Relaxed structures: Si0.8125Ge0.125Sn0.0625/Si0.625Ge0.375 on Ge(110)

Each layer is strained to the substrate's lattice, and an alloy is one quasirandom cell.

Bulk Si0.8125Ge0.125Sn0.0625, strained in its (110) plane (Si0.8125Ge0.125Sn0.0625), relaxed in r2SCAN+rVV10:
{"group": "Pm", "cell": {"a": 7.99, "b": 7.735, "c": 11.3, "beta": 90.0}, "sites": [["Ge", "1a", 0.253, 0, 0.3777], ["Ge", "1a", 0.2532, 0, 0.8739], ["Ge", "1a", 0.9935, 0, 0.9991], ["Ge", "1b", 0.2646, 0.5, 0.8671], ["Si", "1a", 0.5041, 0, 0.5001], ["Si", "1a", 0.5057, 0, 0.9984], ["Si", "1a", 0.7462, 0, 0.8744], ["Si", "1a", 0.7477, 0, 0.3785], ["Si", "1a", 0.9963, 0, 0.5006], ["Si", "1b", 0.5039, 0.5, 0.9992], ["Si", "1b", 0.5146, 0.5, 0.5071], ["Si", "1b", 0.7358, 0.5, 0.8674], ["Si", "1b", 0.7494, 0.5, 0.3776], ["Si", "1b", 0.9848, 0.5, 0.5074], ["Si", "2c", 0.2528, 0.2481, 0.7427], ["Si", "2c", 0.2528, 0.2367, 0.2415], ["Si", "2c", 0.5036, 0.246, 0.6249], ["Si", "2c", 0.5037, 0.2477, 0.1235], ["Si", "2c", 0.7466, 0.2459, 0.7491], ["Si", "2c", 0.7478, 0.2477, 0.2535], ["Si", "2c", 0.9959, 0.2481, 0.6277], ["Si", "2c", 0.9968, 0.2368, 0.1346], ["Sn", "1b", 0.2499, 0.5, 0.377], ["Sn", "1b", 0.9972, 0.5, 0.9996]]}

A superlattice of the two layers (32 Ge, 92 Si and 4 Sn atoms), relaxed in r2SCAN:
128
Lattice="7.9903 0 0 0 11.3 0 0 0 30.8759" pbc="T T T"
Sn 7.967 0.011 0.976
Sn 1.986 4.262 0.956
Si 6 4.279 1.039
Si 4.116 5.708 1.033
Si 7.865 5.747 1.023
Ge 2.105 9.816 1.048
Si 5.886 9.803 1.001
Si 4.025 11.274 1.043
Si 4.028 1.401 2.964
Si 7.965 1.525 3.027
Si 2.019 2.733 3.011
Si 5.979 2.864 2.967
Si 4.025 7.064 2.976
Si 7.96 7.101 2.965
Si 2.019 8.39 2.969
Si 5.969 8.467 2.966
Ge 2.022 4.269 4.857
Si 5.976 4.28 4.876
Si 4.03 5.653 4.875
Si 7.96 5.657 4.871
Ge 2.028 9.879 4.877
Si 5.961 9.886 4.865
Si 4.041 11.289 4.876
Ge 7.942 11.293 4.866
Si 7.967 1.522 6.707
Si 2.02 2.735 6.701
Si 4.026 1.402 6.786
Si 5.977 2.866 6.786
Si 4.025 7.064 6.774
Si 7.96 7.096 6.782
Si 2.021 8.395 6.788
Si 5.967 8.468 6.765
Si 5.991 4.268 8.732
Si 4.115 5.729 8.734
Si 7.868 5.737 8.726
Ge 2.117 9.802 8.728
Si 5.879 9.808 8.724
Si 4.028 11.298 8.729
Sn 7.97 0.002 8.756
Sn 1.997 4.26 8.753
Si 4.029 1.396 10.678
Si 5.974 2.87 10.682
Si 4.029 7.06 10.695
Si 7.955 7.104 10.663
Si 2.024 8.391 10.665
Si 5.964 8.478 10.687
Si 7.963 1.526 10.805
Si 2.023 2.727 10.803
Ge 2.011 4.271 12.64
Si 5.985 4.272 12.598
Si 4.028 5.656 12.605
Si 7.962 5.66 12.566
Ge 2.026 9.881 12.569
Si 5.964 9.882 12.599
Si 4.033 11.297 12.595
Ge 7.951 -0.001 12.65
Si 3.999 1.45 14.488
Si 5.992 2.835 14.502
Si 3.999 7.071 14.505
Si 7.987 7.066 14.485
Si 2 8.425 14.489
Si 5.991 8.44 14.481
Si 7.988 1.467 14.56
Si 2.001 2.813 14.558
Si 0.002 0.035 16.429
Si 3.994 0.038 16.39
Si 2.002 4.25 16.439
Si 5.989 4.263 16.403
Si 0.003 5.622 16.388
Si 3.993 5.628 16.398
Ge 1.998 9.913 16.395
Ge 5.993 9.936 16.383
Si 4.001 1.454 18.29
Si 7.984 1.457 18.31
Si 1.995 2.813 18.336
Si 5.995 2.821 18.297
Si 0.025 7.048 18.284
Si 3.97 7.05 18.29
Si 1.995 8.415 18.29
Ge 5.995 8.432 18.334
Ge 7.964 0.018 20.246
Si 5.999 4.219 20.207
Ge 0.002 5.625 20.239
Ge 3.989 5.593 20.214
Ge 1.986 9.864 20.207
Ge 4.02 11.283 20.214
Si 1.987 4.198 20.255
Si 6.003 9.869 20.27
Si 0.024 1.44 22.196
Ge 3.967 1.436 22.201
Si 1.97 2.836 22.184
Ge 6.018 2.846 22.191
Ge 4.027 7.049 22.2
Si 7.958 7.048 22.207
Ge 1.969 8.437 22.195
Si 6.019 8.464 22.175
Si 0.002 0.043 24.094
Si 3.992 0.015 24.138
Si 1.989 4.253 24.089
Si 5.996 4.274 24.145
Si 3.993 5.607 24.131
Si 7.988 5.631 24.119
Ge 1.988 9.927 24.148
Ge 6.002 9.931 24.096
Si 3.999 1.459 26.011
Si 7.984 1.46 25.97
Si 1.99 2.818 25.985
Si 5.997 2.816 26.017
Si 0.029 7.044 26.022
Si 3.964 7.054 26.004
Si 1.989 8.416 26.028
Ge 5.999 8.42 26.05
Ge 7.952 0.008 27.894
Si 2 4.197 27.908
Si 5.989 4.227 27.921
Ge 3.991 5.593 27.919
Ge 1.987 9.862 27.95
Ge 4.028 11.275 27.931
Ge 0 5.622 27.983
Si 5.998 9.871 27.973
Si 0 1.494 29.773
Si 1.993 2.755 29.758
Ge 3.995 1.385 29.939
Ge 6.001 2.882 29.914
Ge 4.053 7.04 29.905
Si 7.928 7.079 29.943
Ge 1.989 8.406 29.931
Si 5.994 8.494 29.898
